Relaxed surfaces of GeZr3Hf4O16 (I-4m2)

Miller indices refer to the conventional cell with roughly a = 7.1 Å, c = 10.4 Å. A slab's termination, or an adsorbate's site, needn't be the most stable one. Unless it was free, the lattice is the bulk crystal's, which may come from another functional.

A (101) slab (2 Ge, 8 Hf, 32 O and 6 Zr atoms), relaxed in r2SCAN with the first 23 atoms held:
48
Lattice="7.1843 0 0 -3.5921 6.2282 0 0 0 25.6105" pbc="T T F"
O -1.614 3.217 10.724
O 1.614 3.217 10.724
O 0 6.027 10.731
Hf 1.822 1.058 11.365
Hf 5.362 1.058 11.365
Zr 3.592 4.128 11.367
Zr 0 4.156 11.387
O 3.592 2.074 11.727
O 0 1.75 12.226
O -2.073 5.367 12.242
O 2.073 5.367 12.242
O 0 4.165 13.369
O 2.124 1.232 13.72
O 5.06 1.232 13.72
O 3.592 3.784 13.724
Zr 0 2.113 14.341
Ge 3.592 2.085 14.321
Hf -1.77 5.184 14.343
Hf 1.77 5.184 14.343
O 3.592 6.226 14.707
O -1.479 3.314 15.189
O 1.479 3.314 15.189
O 0 5.865 15.18
O 3.592 2.133 7.444
O 0 1.743 7.915
O -2.094 5.358 7.923
O 2.094 5.358 7.923
Ge 0 0.009 8.422
Zr 3.592 0.071 8.496
Hf 1.88 3.074 8.502
Hf 5.305 3.074 8.502
O 0 4.148 8.694
O 2.149 1.245 9.357
O 5.036 1.245 9.357
O 3.592 3.759 9.366
O 0 0.019 10.256
O 3.592 2.093 16.107
O 0 1.867 16.548
O -1.987 5.305 16.55
O 1.987 5.305 16.55
Zr 3.592 0.039 17.216
Hf 1.815 3.117 17.205
Hf 5.369 3.117 17.205
Zr 0 0.011 17.251
O 0 4.141 17.855
O 2.013 1.185 18.026
O 5.172 1.185 18.026
O 3.592 3.898 18.023

A (100) slab (3 Ge, 12 Hf, 48 O and 9 Zr atoms), relaxed in r2SCAN:
72
Lattice="7.1843 0 0 0 10.1758 0 0 0 26.3311" pbc="T T F"
O 3.592 1.384 7.594
O 0 3.806 7.566
O 3.592 3.896 7.991
Hf 1.845 2.591 8.085
Hf 5.339 2.591 8.085
O 0 1.241 8.194
Zr 0 5.236 9.238
O 1.961 6.384 9.493
O 5.223 6.384 9.493
Ge 0 0.04 9.582
O 1.512 9.246 9.612
O 5.673 9.246 9.612
Zr 3.592 0.044 9.665
O 2.148 1.537 9.679
O 5.036 1.537 9.679
O 1.49 3.882 9.668
O 5.694 3.882 9.668
Zr 3.592 5.092 9.686
O 3.592 3.542 11.041
O 3.592 8.569 10.984
O 0 1.044 11.086
O 0 6.102 11.116
Hf 1.734 7.55 11.284
Hf 5.451 7.55 11.284
Hf 1.77 2.553 11.439
Hf 5.415 2.553 11.439
O 3.592 1.025 11.538
O 3.592 6.113 11.686
O 0 8.58 11.652
O 0 3.518 11.813
O 1.544 1.41 13.166
O 5.641 1.41 13.166
O 2.164 4.005 13.166
O 5.02 4.005 13.166
Zr 0 5.143 13.166
Ge 3.592 5.094 13.166
O 1.491 6.565 13.166
O 5.693 6.565 13.166
O 1.961 8.972 13.166
O 5.223 8.972 13.166
Zr 0 10.038 13.166
Zr 3.592 10.072 13.166
O 0 3.518 14.518
O 3.592 6.113 14.645
O 0 8.58 14.679
O 3.592 1.025 14.793
Hf 1.77 2.553 14.892
Hf 5.415 2.553 14.892
Hf 1.734 7.55 15.047
Hf 5.451 7.55 15.047
O 0 1.044 15.245
O 0 6.102 15.215
O 3.592 3.542 15.29
O 3.592 8.569 15.347
Zr 3.592 5.092 16.645
Ge 0 0.04 16.749
Zr 3.592 0.044 16.666
O 2.148 1.537 16.652
O 5.036 1.537 16.652
O 1.49 3.882 16.663
O 5.694 3.882 16.663
O 1.512 9.246 16.719
O 5.673 9.246 16.719
O 1.961 6.384 16.839
O 5.223 6.384 16.839
Zr 0 5.236 17.093
O 0 1.241 18.137
Hf 1.845 2.591 18.246
Hf 5.339 2.591 18.246
O 3.592 3.896 18.34
O 3.592 1.384 18.737
O 0 3.806 18.765

A (001) slab (3 Ge, 12 Hf, 48 O and 9 Zr atoms), relaxed in r2SCAN with the first 32 atoms held:
72
Lattice="7.1843 0 0 0 7.1843 0 0 0 29.932" pbc="T T F"
O 2.113 0 12.233
O 5.071 0 12.233
O 1.519 3.592 12.256
O 5.666 3.592 12.256
O 3.592 1.978 12.588
O 3.592 5.207 12.588
O 0 1.468 12.695
O 0 5.716 12.695
Ge 0 0 13.738
Zr 3.592 0 13.704
Zr 3.592 3.592 13.738
Zr 0 3.592 13.772
O 1.468 0 14.781
O 5.716 0 14.781
O 1.978 3.592 14.888
O 5.207 3.592 14.888
O 3.592 1.519 15.22
O 0 2.113 15.242
O 0 5.071 15.242
O 3.592 5.666 15.22
Hf 1.77 1.822 16.282
Hf 5.415 1.822 16.282
Hf 1.77 5.362 16.282
Hf 5.415 5.362 16.282
O 2.073 0 17.344
O 5.111 0 17.344
O 1.479 3.592 17.321
O 5.706 3.592 17.321
O 0 1.614 17.676
O 0 5.57 17.676
O 3.592 2.124 17.783
O 3.592 5.06 17.783
O 0 1.831 7.618
O 0 5.354 7.618
O 3.592 1.957 7.757
O 3.592 5.227 7.757
Zr 0 0 8.449
Ge 3.592 3.592 8.495
Zr 3.592 0 8.713
Zr 0 3.592 8.656
O 1.668 0 9.54
O 5.516 0 9.54
O 2.05 3.592 9.508
O 5.134 3.592 9.508
O 0 2.037 10.237
O 0 5.148 10.237
O 3.592 1.454 10.257
O 3.592 5.73 10.257
Hf 1.815 1.774 11.199
Hf 5.37 1.774 11.199
Hf 1.815 5.41 11.199
Hf 5.37 5.41 11.199
Zr 0 0 18.831
Zr 0 3.592 18.785
Ge 3.592 3.592 18.813
Zr 3.592 0 18.903
O 2.071 3.592 19.756
O 5.114 3.592 19.756
O 1.711 0 19.851
O 5.473 0 19.851
O 0 2.006 20.424
O 0 5.179 20.424
O 3.592 1.52 20.627
O 3.592 5.664 20.627
Hf 1.784 1.783 21.435
Hf 5.4 1.783 21.435
Hf 1.784 5.401 21.435
Hf 5.4 5.401 21.435
O 1.795 3.592 22.341
O 5.389 3.592 22.341
O 1.646 0 22.389
O 5.538 0 22.389
